Relaxed point defects in PbZn7Al16O32 (P-43m)

Each is one defect in a periodic cell, named by the atoms that it adds and removes. Nearby atoms may have rearranged, and its site needn't be the most stable one. Unless it was free, the lattice is the bulk crystal's, which may come from another functional.

One O vacancy (Al32O63Pb2Zn14, charge +2), loosely relaxed in r2SCAN:
111
Lattice="8.1613 8.1613 0 8.1613 0 -8.1613 0 8.1613 -8.1613" pbc="T T T"
Zn 12.217 12.214 -16.301
Zn 10.204 10.202 -14.345
Zn 14.247 14.244 -14.257
Al 9.188 7.064 -13.238
O 9.037 9.034 -13.228
Al 7.067 9.186 -13.237
Al 13.229 11.185 -13.244
Al 11.188 13.226 -13.244
O 7.243 7.24 -13.141
O 11.29 11.287 -13.105
O 13.103 13.1 -13.118
Zn 16.287 12.22 -12.232
Zn 12.224 16.283 -12.234
Al 9.168 9.165 -11.446
Al 7.095 7.092 -11.253
O 9.045 7.269 -11.325
O 7.272 9.042 -11.325
O 13.09 11.287 -11.305
O 11.289 13.088 -11.305
Al 11.191 11.189 -11.206
Al 13.228 13.225 -11.204
O 6.988 5.192 -11.098
O 5.195 6.985 -11.099
O 11.001 9.236 -11.015
O 9.239 10.998 -11.016
Zn 10.216 6.08 -10.228
Zn 6.081 10.214 -10.228
Zn 14.328 10.198 -10.218
Zn 10.2 14.326 -10.219
O 5.189 5.186 -9.295
O 6.985 6.982 -9.308
O 11 10.997 -9.253
Al 9.211 3.1 -9.228
Al 7.117 5.057 -9.181
Al 5.06 7.114 -9.181
Al 13.22 7.06 -9.203
Al 3.104 9.207 -9.228
Al 11.43 9.164 -9.182
Al 9.167 11.427 -9.182
Al 7.063 13.217 -9.203
O 7.261 3.164 -9.06
O 9.05 4.997 -9.067
O 3.168 7.258 -9.06
O 11.31 7.269 -9.059
O 5 9.047 -9.066
O 13.213 9.031 -9.05
O 7.272 11.307 -9.059
O 9.034 13.209 -9.051
Pb 8.408 8.406 -8.426
Zn 12.227 12.224 -8.142
O 9.043 3.165 -7.279
O 7.245 4.972 -7.261
O 4.974 7.241 -7.261
O 13.127 7.238 -7.257
O 3.168 9.04 -7.278
O 11.311 9.041 -7.286
O 9.044 11.307 -7.287
O 7.24 13.124 -7.257
Al 7.098 3.087 -7.114
Al 9.164 5.058 -7.134
Al 3.089 7.095 -7.114
Al 11.237 7.092 -7.11
Al 5.061 9.161 -7.134
Al 13.223 9.183 -7.081
Al 7.094 11.234 -7.11
Al 9.186 13.22 -7.081
O 5.162 2.948 -7.006
O 2.951 5.158 -7.007
O 11.082 5.191 -7.005
O 9.293 6.983 -7.002
O 6.985 9.29 -7.002
O 5.194 11.079 -7.005
O 6.878 1.249 -6.891
O 1.251 6.876 -6.893
Zn 6.1 6.097 -6.115
Zn 10.216 10.214 -6.094
O 5.16 1.13 -5.175
O 6.991 2.951 -5.177
O 1.133 5.157 -5.175
O 9.279 5.187 -5.206
O 2.953 6.989 -5.177
O 11.083 6.987 -5.209
O 5.189 9.276 -5.206
O 6.99 11.081 -5.209
Al 5.076 3.06 -5.092
Al 3.062 5.073 -5.093
Al 9.164 7.115 -5.078
Al 7.117 9.161 -5.077
O 3.174 3.171 -4.986
O 4.969 4.966 -4.987
O 7.244 7.241 -4.991
O 9.049 9.047 -5.017
Zn 8.128 4.065 -4.08
Zn 4.068 8.124 -4.08
O 4.969 3.169 -3.19
O 3.171 4.966 -3.189
O 9.041 7.258 -3.184
O 7.261 9.038 -3.183
Al 3.06 3.057 -3.078
Al 5.073 5.071 -3.08
Al 7.096 7.093 -3.106
Al 9.21 9.207 -3.121
O 2.976 1.146 -2.995
O 1.149 2.973 -2.994
O 6.988 5.157 -2.969
O 5.16 6.985 -2.969
O 1.272 1.269 -1.288
O 6.873 6.87 -1.269
O 2.976 2.973 -1.168
O 5.156 5.154 -1.151
Pb 8.16 8.158 -0.02

One O vacancy (Al32O63Pb2Zn14, charge +1, atomic moments summing to 0.5 μB), loosely relaxed in r2SCAN:
111
Lattice="8.1613 8.1613 0 8.1613 0 -8.1613 0 8.1613 -8.1613" pbc="T T T"
Zn 12.219 12.215 -16.308
Zn 10.2 10.197 -14.319
Zn 14.256 14.253 -14.265
Al 9.196 7.076 -13.224
O 9.041 9.039 -13.19
Al 7.079 9.193 -13.223
Al 13.232 11.201 -13.248
Al 11.204 13.229 -13.248
O 7.249 7.247 -13.146
O 11.307 11.303 -13.124
O 13.117 13.114 -13.131
Zn 16.292 12.222 -12.233
Zn 12.225 16.289 -12.234
Al 9.184 9.182 -11.36
Al 7.092 7.09 -11.256
O 9.044 7.259 -11.321
O 7.261 9.042 -11.32
O 13.107 11.305 -11.323
O 11.309 13.103 -11.323
Al 11.207 11.204 -11.225
Al 13.232 13.229 -11.217
O 6.985 5.18 -11.116
O 5.183 6.982 -11.116
O 11.059 9.271 -11.072
O 9.275 11.056 -11.072
Zn 10.207 6.081 -10.219
Zn 6.082 10.205 -10.219
Zn 14.299 10.193 -10.222
Zn 10.197 14.295 -10.222
O 6.938 6.936 -9.367
O 5.179 5.176 -9.306
O 11.056 11.053 -9.289
Al 9.204 3.097 -9.222
Al 7.108 5.054 -9.192
Al 5.057 7.106 -9.192
Al 13.207 7.072 -9.21
Al 3.1 9.201 -9.223
Al 11.35 9.181 -9.199
Al 9.183 11.347 -9.2
Al 7.075 13.204 -9.211
O 7.253 3.156 -9.061
O 9.047 4.987 -9.063
O 3.158 7.25 -9.062
O 11.306 7.259 -9.058
O 4.99 9.044 -9.063
O 13.177 9.035 -9.056
O 7.262 11.304 -9.058
O 9.038 13.174 -9.056
Pb 8.361 8.359 -8.373
Zn 12.225 12.221 -8.155
O 9.042 3.158 -7.272
O 7.246 4.975 -7.262
O 4.978 7.243 -7.262
O 13.132 7.244 -7.262
O 3.161 9.039 -7.273
O 11.304 9.04 -7.277
O 9.043 11.302 -7.277
O 7.247 13.13 -7.262
Al 7.096 3.093 -7.114
Al 9.177 5.054 -7.124
Al 3.095 7.092 -7.114
Al 11.243 7.087 -7.105
Al 5.057 9.174 -7.124
Al 13.209 9.191 -7.094
Al 7.09 11.24 -7.105
Al 9.194 13.206 -7.095
O 5.162 2.955 -7.003
O 2.958 5.158 -7.004
O 11.103 5.177 -7.001
O 9.355 6.93 -6.951
O 6.933 9.352 -6.951
O 5.18 11.1 -7.001
O 6.874 1.255 -6.887
O 1.257 6.872 -6.889
Zn 6.103 6.1 -6.118
Zn 10.207 10.205 -6.095
O 5.16 1.137 -5.177
O 6.986 2.957 -5.179
O 1.139 5.157 -5.177
O 9.293 5.175 -5.194
O 2.959 6.984 -5.18
O 11.105 6.983 -5.195
O 5.178 9.289 -5.194
O 6.986 11.101 -5.195
Al 5.073 3.059 -5.09
Al 3.061 5.071 -5.091
Al 9.178 7.104 -5.074
Al 7.108 9.174 -5.074
O 3.169 3.167 -4.985
O 4.969 4.967 -4.987
O 7.246 7.242 -4.994
O 9.047 9.044 -5.007
Zn 8.139 4.061 -4.08
Zn 4.065 8.135 -4.08
O 4.968 3.165 -3.185
O 3.166 4.966 -3.185
O 9.041 7.253 -3.178
O 7.256 9.038 -3.178
Al 3.059 3.057 -3.077
Al 5.071 5.069 -3.079
Al 7.095 7.091 -3.113
Al 9.205 9.202 -3.117
O 2.972 1.147 -2.991
O 1.15 2.969 -2.99
O 6.984 5.157 -2.976
O 5.16 6.981 -2.975
O 1.268 1.265 -1.283
O 6.87 6.867 -1.275
O 2.971 2.969 -1.167
O 5.157 5.155 -1.157
Pb 8.16 8.158 -0.022

One Zn vacancy (Al32O64Pb2Zn13, charge -2), loosely relaxed in r2SCAN:
111
Lattice="8.1613 8.1613 0 8.1613 0 -8.1613 0 8.1613 -8.1613" pbc="T T T"
Pb 8.196 8.194 -16.282
Zn 12.216 12.215 -16.298
Zn 14.268 14.268 -14.271
Al 13.197 11.232 -13.252
Al 11.232 13.197 -13.252
Al 9.214 7.155 -13.213
Al 7.156 9.215 -13.212
O 7.237 7.237 -13.147
O 9.002 9.001 -13.118
O 11.382 11.382 -13.103
O 13.16 13.16 -13.135
Zn 12.216 8.185 -12.268
Zn 8.185 12.215 -12.268
Zn 8.15 4.085 -12.235
Zn 4.086 8.15 -12.235
Al 7.107 7.106 -11.271
O 9.05 7.242 -11.308
O 7.241 9.049 -11.307
Al 9.222 9.222 -11.32
Al 11.233 11.233 -11.287
O 13.16 11.349 -11.324
O 11.35 13.161 -11.325
Al 13.249 13.248 -11.235
O 6.996 5.183 -11.139
O 5.183 6.996 -11.139
O 11.149 9.321 -11.132
O 9.321 11.149 -11.132
Zn 10.212 6.106 -10.218
Zn 6.106 10.212 -10.218
Zn 14.268 10.214 -10.217
Zn 10.214 14.268 -10.217
O 9.437 9.436 -9.451
O 6.886 6.885 -9.434
O 5.182 5.182 -9.326
O 11.143 11.142 -9.328
Al 9.218 3.114 -9.168
Al 7.107 5.049 -9.215
Al 5.049 7.106 -9.215
Al 13.216 7.108 -9.213
Al 3.114 9.218 -9.167
Al 11.272 9.22 -9.23
Al 9.221 11.272 -9.23
Al 7.108 13.215 -9.214
O 7.239 3.172 -9.084
O 9.05 5.017 -9.082
O 3.173 7.239 -9.085
O 11.329 7.263 -9.059
O 5.017 9.05 -9.081
O 13.157 9.056 -9.058
O 7.264 11.328 -9.059
O 9.057 13.156 -9.058
Zn 4.086 4.085 -8.171
Pb 8.155 8.156 -8.172
O 9.001 3.201 -7.323
O 7.241 5.013 -7.272
O 5.012 7.241 -7.272
O 13.155 7.265 -7.266
O 3.202 9 -7.322
O 11.323 9.056 -7.266
O 9.057 11.323 -7.266
O 7.266 13.154 -7.266
Al 7.156 3.109 -7.105
Al 9.221 5 -7.102
Al 11.27 7.093 -7.104
Al 3.108 7.155 -7.107
Al 5.002 9.221 -7.103
Al 13.214 9.22 -7.101
Al 7.094 11.27 -7.104
Al 9.221 13.214 -7.102
O 5.175 2.982 -7
O 2.982 5.174 -7
O 11.148 5.191 -7.003
O 5.192 11.148 -7.002
O 6.873 1.275 -6.883
O 1.274 6.873 -6.885
O 9.433 6.871 -6.887
O 6.871 9.433 -6.886
Zn 6.105 6.106 -6.112
Zn 10.216 10.216 -6.109
O 5.174 1.161 -5.178
O 6.987 2.985 -5.174
O 1.16 5.174 -5.179
O 9.32 5.191 -5.174
O 2.985 6.987 -5.175
O 11.141 6.995 -5.182
O 5.192 9.32 -5.175
O 6.995 11.141 -5.182
Al 5.097 3.069 -5.093
Al 3.068 5.097 -5.094
Al 9.218 7.093 -5.051
Al 7.093 9.219 -5.05
O 3.183 3.183 -4.98
O 4.979 4.98 -4.976
O 7.263 7.263 -4.993
O 9.058 9.057 -5.002
O 4.979 3.186 -3.183
O 3.187 4.98 -3.184
O 9.056 7.267 -3.166
O 7.267 9.055 -3.165
Al 3.07 3.069 -3.066
Al 5.09 5.09 -3.072
Al 7.108 7.107 -3.106
Al 9.222 9.222 -3.113
O 2.983 1.163 -2.988
O 1.163 2.983 -2.987
O 7.005 5.176 -2.985
O 5.177 7.005 -2.985
O 1.282 1.281 -1.293
O 6.893 6.891 -1.267
O 2.987 2.986 -1.177
O 5.176 5.176 -1.156

One Al vacancy (Al31O64Pb2Zn14, charge -3), loosely relaxed in r2SCAN:
111
Lattice="8.1613 8.1613 0 8.1613 0 -8.1613 0 8.1613 -8.1613" pbc="T T T"
Pb 8.17 8.173 -16.261
Zn 12.245 12.246 -16.312
Zn 14.256 14.257 -14.278
Zn 10.176 10.177 -14.214
O 8.969 8.968 -13.421
Al 13.243 11.222 -13.25
Al 11.222 13.244 -13.251
O 7.215 7.216 -13.203
Al 9.195 7.162 -13.176
Al 7.163 9.195 -13.175
O 11.335 11.336 -13.157
O 13.122 13.123 -13.183
Zn 8.163 4.122 -12.245
Zn 4.121 8.163 -12.245
Zn 12.189 8.187 -12.214
Zn 8.186 12.19 -12.214
O 8.95 6.989 -11.394
O 6.986 8.949 -11.394
O 13.167 11.363 -11.371
O 11.362 13.167 -11.372
Al 7.118 7.117 -11.306
O 6.943 5.121 -11.15
Al 11.192 11.192 -11.218
Al 13.232 13.232 -11.248
O 5.119 6.943 -11.149
O 11.416 9.401 -11.039
O 9.402 11.415 -11.04
Zn 10.181 6.168 -10.234
Zn 6.168 10.182 -10.234
Zn 14.218 10.202 -10.218
Zn 10.202 14.219 -10.218
O 6.844 6.844 -9.479
O 5.165 5.166 -9.319
O 11.207 11.208 -9.292
Al 9.208 3.116 -9.21
Al 7.086 5.039 -9.245
Al 5.039 7.086 -9.245
Al 13.212 7.119 -9.208
Al 3.116 9.209 -9.21
Al 11.272 9.253 -9.248
O 9.527 9.526 -9.206
Al 9.252 11.272 -9.249
Al 7.118 13.213 -9.208
O 7.257 3.155 -9.06
O 9.049 4.991 -9.054
O 3.155 7.257 -9.06
O 4.991 9.05 -9.054
O 7.257 11.336 -9.05
O 11.336 7.256 -9.05
O 13.195 9.047 -9
O 9.047 13.195 -9.001
Pb 8.192 8.195 -8.315
Zn 4.097 4.097 -8.13
O 9.055 3.175 -7.269
O 7.255 4.996 -7.27
O 13.15 7.244 -7.265
O 4.995 7.256 -7.271
O 3.175 9.056 -7.269
O 7.243 13.15 -7.265
O 11.361 9.049 -7.224
O 9.048 11.362 -7.223
Al 7.104 3.109 -7.094
Al 9.202 5.067 -7.121
Al 3.108 7.105 -7.094
Al 11.269 7.124 -7.113
Al 5.067 9.202 -7.121
Al 13.212 9.222 -7.087
Al 7.124 11.269 -7.113
Al 9.221 13.212 -7.088
O 5.189 3.011 -6.977
O 3.011 5.189 -6.977
O 11.126 5.186 -7.009
O 5.186 11.127 -7.008
O 6.856 1.291 -6.883
O 1.29 6.857 -6.884
O 9.425 6.921 -6.909
O 6.921 9.426 -6.908
Zn 6.108 6.109 -6.115
Zn 10.218 10.219 -6.143
O 5.136 1.184 -5.206
O 7 2.992 -5.173
O 1.183 5.138 -5.207
O 9.305 5.192 -5.206
O 2.992 7 -5.173
O 11.135 7.005 -5.185
O 5.191 9.306 -5.205
O 7.004 11.137 -5.185
Al 5.096 3.064 -5.075
Al 3.064 5.097 -5.075
Al 9.217 7.109 -5.066
Al 7.108 9.217 -5.066
O 3.182 3.183 -4.97
O 4.985 4.985 -4.969
O 7.266 7.267 -4.999
O 9.061 9.061 -4.995
O 4.981 3.189 -3.166
O 3.189 4.981 -3.166
O 9.057 7.265 -3.17
O 7.265 9.057 -3.17
Al 3.078 3.079 -3.068
Al 5.092 5.092 -3.064
Al 7.103 7.104 -3.108
Al 9.217 9.217 -3.111
O 2.983 1.162 -2.98
O 1.162 2.983 -2.98
O 6.998 5.187 -2.98
O 5.187 6.998 -2.98
O 1.278 1.278 -1.274
O 6.891 6.891 -1.267
O 2.981 2.982 -1.156
O 5.182 5.183 -1.154

One Al vacancy (Al31O64Pb2Zn14, charge -2, atomic moments summing to 0.9 μB), relaxed in r2SCAN:
111
Lattice="8.1613 8.1613 0 8.1613 0 -8.1613 0 8.1613 -8.1613" pbc="T T T"
Pb 8.167 8.169 -16.258
Zn 12.242 12.242 -16.302
Zn 14.263 14.264 -14.284
Zn 10.173 10.174 -14.213
O 8.969 8.97 -13.413
Al 13.25 11.222 -13.254
Al 11.222 13.25 -13.254
O 7.217 7.218 -13.192
Al 9.2 7.167 -13.174
Al 7.166 9.201 -13.173
O 11.342 11.341 -13.163
O 13.129 13.129 -13.18
Zn 8.155 4.12 -12.243
Zn 4.12 8.155 -12.242
Zn 12.195 8.188 -12.218
Zn 8.188 12.195 -12.218
O 8.955 7.002 -11.382
O 7 8.955 -11.381
O 13.175 11.372 -11.369
O 11.372 13.175 -11.369
Al 7.129 7.13 -11.31
Al 11.192 11.192 -11.225
Al 13.243 13.243 -11.241
O 6.96 5.154 -11.118
O 5.153 6.96 -11.118
O 11.408 9.401 -11.038
O 9.401 11.407 -11.039
Zn 10.193 6.146 -10.25
Zn 6.145 10.194 -10.25
Zn 14.227 10.2 -10.215
Zn 10.2 14.227 -10.215
O 6.9 6.902 -9.399
O 5.193 5.193 -9.303
O 11.179 11.18 -9.28
Al 9.208 3.105 -9.208
Al 7.101 5.03 -9.222
Al 5.029 7.101 -9.222
Al 13.217 7.114 -9.208
Al 3.105 9.209 -9.208
Al 11.297 9.24 -9.249
O 9.498 9.498 -9.23
Al 9.24 11.297 -9.249
Al 7.113 13.217 -9.208
O 7.256 3.154 -9.056
O 9.049 4.992 -9.052
O 3.154 7.256 -9.057
O 11.327 7.261 -9.057
O 4.991 9.049 -9.053
O 7.261 11.327 -9.057
O 13.197 9.046 -9.003
O 9.046 13.197 -9.004
Pb 8.205 8.204 -8.318
Zn 4.097 4.098 -8.138
O 9.054 3.175 -7.267
O 7.254 4.995 -7.266
O 13.141 7.243 -7.265
O 4.994 7.255 -7.267
O 3.174 9.055 -7.267
O 7.243 13.142 -7.265
O 11.345 9.052 -7.24
O 9.051 11.346 -7.24
Al 7.101 3.099 -7.09
Al 9.192 5.055 -7.127
Al 3.097 7.102 -7.09
Al 11.267 7.132 -7.127
Al 5.055 9.192 -7.127
Al 13.212 9.22 -7.087
Al 7.132 11.268 -7.127
Al 9.219 13.212 -7.088
O 5.184 3.007 -6.983
O 3.007 5.185 -6.983
O 11.107 5.208 -7.018
O 9.364 6.962 -6.962
O 6.962 9.364 -6.963
O 5.208 11.107 -7.018
O 6.855 1.284 -6.881
O 1.282 6.856 -6.883
Zn 6.099 6.1 -6.105
Zn 10.226 10.227 -6.125
O 5.132 1.178 -5.205
O 6.998 2.994 -5.171
O 1.177 5.133 -5.206
O 9.3 5.214 -5.223
O 2.993 6.999 -5.171
O 11.112 7.016 -5.21
O 5.214 9.3 -5.224
O 7.016 11.112 -5.21
Al 5.093 3.062 -5.077
Al 3.061 5.094 -5.077
Al 9.201 7.119 -5.061
Al 7.119 9.201 -5.062
O 3.181 3.182 -4.968
O 4.98 4.981 -4.968
O 7.263 7.262 -4.998
O 9.059 9.059 -4.997
O 4.974 3.19 -3.17
O 3.189 4.975 -3.17
O 9.055 7.262 -3.172
O 7.261 9.056 -3.172
Al 3.074 3.075 -3.066
Al 5.09 5.091 -3.064
Al 7.101 7.101 -3.097
Al 9.214 9.214 -3.102
O 2.981 1.155 -2.979
O 1.155 2.982 -2.979
O 6.997 5.184 -2.979
O 5.184 6.998 -2.979
O 1.27 1.27 -1.268
O 6.893 6.893 -1.259
O 2.98 2.981 -1.152
O 5.178 5.178 -1.149

One Pb vacancy (Al32O64PbZn14, charge -2), loosely relaxed in r2SCAN:
111
Lattice="8.1613 8.1613 0 8.1613 0 -8.1613 0 8.1613 -8.1613" pbc="T T T"
Zn 10.187 10.184 -14.303
Zn 14.302 14.299 -14.303
Al 9.183 7.141 -13.313
Al 7.143 9.181 -13.314
Al 13.253 11.233 -13.253
Al 11.235 13.251 -13.253
O 7.257 7.255 -13.146
O 9.069 9.068 -13.147
O 11.34 11.338 -13.148
O 13.148 13.146 -13.148
Al 7.114 7.113 -11.28
O 9.06 7.265 -11.341
O 7.267 9.057 -11.34
Al 9.212 9.21 -11.281
O 13.148 11.338 -11.34
O 11.34 13.146 -11.34
Al 11.235 11.233 -11.235
Al 13.252 13.251 -11.234
O 7.003 5.177 -11.148
O 5.179 7.001 -11.147
O 11.147 9.322 -11.148
O 9.324 11.146 -11.148
Zn 10.212 6.113 -10.213
Zn 6.115 10.21 -10.213
Zn 14.302 10.185 -10.188
Zn 10.187 14.301 -10.187
O 6.885 6.883 -9.437
O 9.442 9.441 -9.439
O 5.178 5.176 -9.322
O 11.149 11.147 -9.323
Al 9.183 3.011 -9.182
Al 7.114 5.043 -9.212
Al 5.044 7.112 -9.211
Al 13.314 7.141 -9.182
Al 3.013 9.182 -9.183
Al 11.282 9.211 -9.212
Al 9.212 11.281 -9.212
Al 7.143 13.312 -9.182
O 7.257 3.177 -9.068
O 9.06 4.984 -9.059
O 3.179 7.255 -9.067
O 11.341 7.265 -9.059
O 4.985 9.058 -9.059
O 13.148 9.068 -9.069
O 7.267 11.339 -9.059
O 9.07 13.146 -9.068
Pb 8.164 8.162 -8.172
Zn 4.083 4.081 -8.137
O 9.068 3.178 -7.257
O 7.266 4.982 -7.266
O 4.984 7.265 -7.266
O 13.147 7.256 -7.257
O 3.179 9.066 -7.257
O 11.343 9.059 -7.266
O 9.06 11.341 -7.265
O 7.258 13.145 -7.257
Al 7.142 3.01 -7.142
Al 9.211 5.043 -7.114
Al 3.011 7.141 -7.142
Al 11.281 7.113 -7.115
Al 5.044 9.209 -7.114
Al 13.315 9.181 -7.142
Al 7.115 11.28 -7.114
Al 9.184 13.312 -7.142
O 6.975 1.188 -6.973
O 5.203 2.96 -7.01
O 2.961 5.201 -7.01
O 11.147 5.178 -7.004
O 1.19 6.973 -6.973
O 5.18 11.144 -7.003
O 9.438 6.885 -6.884
O 6.887 9.437 -6.883
Zn 6.114 6.112 -6.115
Zn 10.213 10.211 -6.115
O 5.203 1.152 -5.202
O 7.011 2.96 -5.202
O 1.154 5.201 -5.202
O 9.323 5.177 -5.179
O 2.962 7.009 -5.202
O 11.148 7.002 -5.179
O 5.179 9.321 -5.179
O 7.004 11.146 -5.179
Al 5.103 3.061 -5.102
Al 3.063 5.101 -5.102
O 3.183 3.181 -4.98
O 4.982 4.98 -4.981
Al 9.212 7.113 -5.043
O 7.266 7.264 -4.984
O 9.06 9.059 -4.985
Al 7.115 9.21 -5.042
Zn 4.082 0.025 -4.08
Zn 0.027 4.08 -4.08
Zn 8.139 4.081 -4.081
Zn 4.083 8.136 -4.081
O 4.981 3.182 -3.182
O 3.184 4.98 -3.182
O 9.068 7.256 -3.178
O 7.259 9.066 -3.178
Al 3.063 3.061 -3.062
Al 5.102 5.1 -3.062
O 2.962 1.153 -2.961
O 1.155 2.96 -2.96
O 7.01 5.202 -2.961
O 5.203 7.009 -2.96
Al 7.142 7.14 -3.012
Al 9.184 9.181 -3.011
O 1.191 1.189 -1.189
O 2.962 2.96 -1.153
O 5.203 5.201 -1.153
O 6.974 6.972 -1.19
Zn 4.083 4.08 -0.025

One interstitial O atom (Al32O65Pb2Zn14, charge -2), relaxed in r2SCAN:
113
Lattice="8.1613 8.1613 0 8.1613 0 -8.1613 0 8.1613 -8.1613" pbc="T T T"
Zn 10.352 10.21 -14.338
Zn 14.246 14.11 -14.339
Al 13.105 11.354 -13.483
Al 9.238 7.061 -13.219
O 7.272 7.214 -13.162
O 9.083 9.026 -13.162
Al 7.135 9.162 -13.22
Al 11.164 13.295 -13.16
O 11.191 11.444 -12.985
O 13.016 13.273 -12.984
Zn 8.159 4.089 -12.21
Zn 12.216 8.146 -12.219
Zn 8.175 12.205 -12.233
Zn 12.248 16.277 -12.233
Al 7.116 7.083 -11.272
O 9.069 7.229 -11.33
O 7.267 9.031 -11.32
Al 9.216 9.182 -11.272
O 13.105 11.356 -11.307
Al 11.225 11.24 -11.191
O 11.3 13.16 -11.238
Al 13.221 13.235 -11.191
O 7.005 5.181 -11.108
O 5.212 7.013 -11.104
O 11.12 9.295 -11.111
O 9.287 11.087 -11.105
Zn 10.217 6.081 -10.208
Zn 6.113 10.193 -10.151
Zn 14.247 10.221 -10.235
Zn 10.151 14.313 -10.249
O 6.945 6.901 -9.4
O 9.401 9.354 -9.401
O 5.22 5.176 -9.291
O 11.129 11.081 -9.292
Al 9.225 3.08 -9.214
Al 7.129 5.044 -9.203
Al 5.063 7.1 -9.223
Al 13.222 7.076 -9.214
Al 3.056 9.142 -9.223
Al 11.258 9.17 -9.206
Al 9.204 11.237 -9.222
Al 7.164 13.245 -9.223
O 7.264 3.152 -9.057
O 9.062 4.971 -9.059
O 3.206 7.153 -9.135
O 11.33 7.236 -9.06
O 4.941 9.021 -9.063
O 13.151 9.038 -9.058
O 7.284 11.361 -9.064
O 9.148 13.097 -9.137
Zn 12.283 12.184 -8.197
Pb 0.052 8.092 -8.108
Zn 4.122 12.183 -8.089
Pb 8.026 8.275 -8.045
O 2.927 8.749 -7.386
O 7.556 13.362 -7.379
O 9.052 3.151 -7.264
O 7.265 4.971 -7.256
O 4.988 7.227 -7.262
O 13.148 7.247 -7.266
O 11.328 9.032 -7.259
O 9.083 11.312 -7.265
Al 7.13 3.074 -7.108
Al 9.221 5.044 -7.102
Al 3.11 6.991 -7.138
Al 11.254 7.076 -7.104
Al 4.864 9.146 -7.069
Al 13.224 9.169 -7.108
Al 7.159 11.445 -7.064
Al 9.315 13.189 -7.136
O 5.195 2.944 -6.994
O 3.042 5.101 -6.995
O 11.098 5.199 -6.963
O 6.899 1.237 -6.897
O 1.332 6.804 -6.859
O 9.391 6.906 -6.943
O 6.629 9.677 -6.933
O 4.043 10.666 -6.833
O 5.63 12.257 -6.83
Zn 6.109 6.084 -6.104
Zn 10.226 10.198 -6.104
O 5.194 1.12 -5.177
O 7.016 2.941 -5.178
O 1.211 5.122 -5.154
O 9.254 5.229 -5.169
O 3.015 6.933 -5.155
O 11.068 7.042 -5.172
Al 5.113 3.027 -5.075
Al 3.095 5.05 -5.058
Al 9.158 7.142 -5.092
O 5.156 9.282 -5.116
Al 7.006 9.303 -5.059
O 7.027 11.152 -5.117
O 3.209 3.14 -4.964
O 5.004 4.936 -4.967
O 7.223 7.303 -5.036
O 9.005 9.08 -5.036
O 5.001 3.143 -3.17
O 3.203 4.942 -3.163
O 9.012 7.29 -3.208
O 7.238 9.068 -3.181
Al 3.081 3.033 -3.051
Al 5.111 5.063 -3.052
Al 7.079 7.132 -3.136
Al 9.173 9.224 -3.138
O 2.955 1.123 -3.003
O 1.165 2.97 -2.989
O 7.019 5.189 -3.003
O 5.174 6.981 -2.989
O 1.218 1.241 -1.311
O 6.902 6.922 -1.307
O 2.963 2.944 -1.186
O 5.2 5.179 -1.186

One interstitial O atom (Al32O65Pb2Zn14, charge -1, atomic moments summing to 0.9 μB), loosely relaxed in r2SCAN:
113
Lattice="8.1613 8.1613 0 8.1613 0 -8.1613 0 8.1613 -8.1613" pbc="T T T"
Zn 10.309 10.22 -14.307
Zn 14.242 14.152 -14.305
Al 13.157 11.308 -13.363
Al 9.229 7.071 -13.21
O 7.269 7.226 -13.158
O 9.074 9.032 -13.159
Al 7.124 9.175 -13.211
Al 11.181 13.279 -13.184
O 11.229 11.403 -13.021
O 13.057 13.235 -13.019
Zn 8.155 4.086 -12.212
Zn 12.216 8.147 -12.221
Zn 8.171 12.208 -12.235
Zn 12.246 16.284 -12.235
Al 7.112 7.086 -11.27
O 9.064 7.237 -11.325
O 7.265 9.035 -11.315
Al 9.215 9.188 -11.271
O 13.116 11.346 -11.324
O 11.307 13.154 -11.265
Al 11.222 11.235 -11.198
Al 13.226 13.239 -11.196
O 6.997 5.177 -11.113
O 5.198 7.003 -11.108
O 11.125 9.302 -11.116
O 9.298 11.103 -11.109
Zn 10.214 6.086 -10.212
Zn 6.111 10.191 -10.163
Zn 14.251 10.215 -10.224
Zn 10.169 14.3 -10.229
O 6.927 6.891 -9.408
O 9.411 9.374 -9.409
O 5.202 5.169 -9.297
O 11.131 11.097 -9.299
Al 9.216 3.086 -9.222
Al 7.121 5.039 -9.205
Al 5.054 7.09 -9.22
Al 13.216 7.087 -9.223
Al 3.07 9.16 -9.222
Al 11.262 9.179 -9.207
Al 9.211 11.247 -9.22
Al 7.146 13.231 -9.223
O 7.265 3.148 -9.055
O 9.06 4.974 -9.059
O 3.181 7.191 -9.093
O 11.328 7.241 -9.061
O 4.953 9.018 -9.056
O 13.154 9.038 -9.056
O 7.284 11.349 -9.054
O 9.114 13.121 -9.094
Zn 12.214 4.096 -8.185
Zn 12.262 12.196 -8.175
Pb 0.031 8.112 -8.129
Pb 8.065 8.237 -8.081
O 9.058 3.147 -7.266
O 7.268 4.973 -7.26
O 4.99 7.224 -7.259
O 13.154 7.241 -7.267
O 2.991 8.83 -7.315
O 11.326 9.032 -7.26
O 9.08 11.31 -7.259
O 7.472 13.31 -7.315
Al 7.121 3.081 -7.104
Al 9.217 5.04 -7.104
Al 3.104 7.016 -7.117
Al 11.26 7.083 -7.106
Al 4.917 9.12 -7.081
Al 13.217 9.179 -7.103
Al 7.183 11.385 -7.079
Al 9.286 13.196 -7.115
O 5.188 2.951 -6.992
O 3.017 5.123 -6.988
O 11.106 5.194 -6.972
O 6.891 1.246 -6.887
O 1.311 6.827 -6.865
O 9.404 6.896 -6.929
O 6.672 9.63 -6.916
O 4.163 10.724 -6.909
O 5.578 12.135 -6.904
Zn 6.115 6.078 -6.106
Zn 10.229 10.192 -6.101
O 5.187 1.127 -5.175
O 7.01 2.948 -5.177
O 1.195 5.134 -5.158
O 9.273 5.21 -5.173
O 3.004 6.945 -5.161
O 11.087 7.024 -5.176
Al 5.106 3.035 -5.077
Al 3.087 5.055 -5.061
Al 9.172 7.128 -5.081
O 5.152 9.305 -5.133
O 7 11.151 -5.129
O 3.199 3.146 -4.969
O 4.998 4.944 -4.973
O 7.23 7.296 -5.033
O 9.008 9.072 -5.032
Al 7.028 9.275 -5.046
O 4.996 3.146 -3.169
O 3.195 4.948 -3.167
O 9.023 7.278 -3.196
O 7.242 9.06 -3.172
Al 3.076 3.038 -3.065
Al 5.105 5.066 -3.068
Al 7.087 7.12 -3.134
Al 9.183 9.216 -3.133
O 2.959 1.127 -2.999
O 1.159 2.963 -2.993
O 7.015 5.183 -2.999
O 5.177 6.984 -2.995
O 1.237 1.247 -1.3
O 6.894 6.903 -1.3
O 2.959 2.949 -1.194
O 5.196 5.184 -1.196
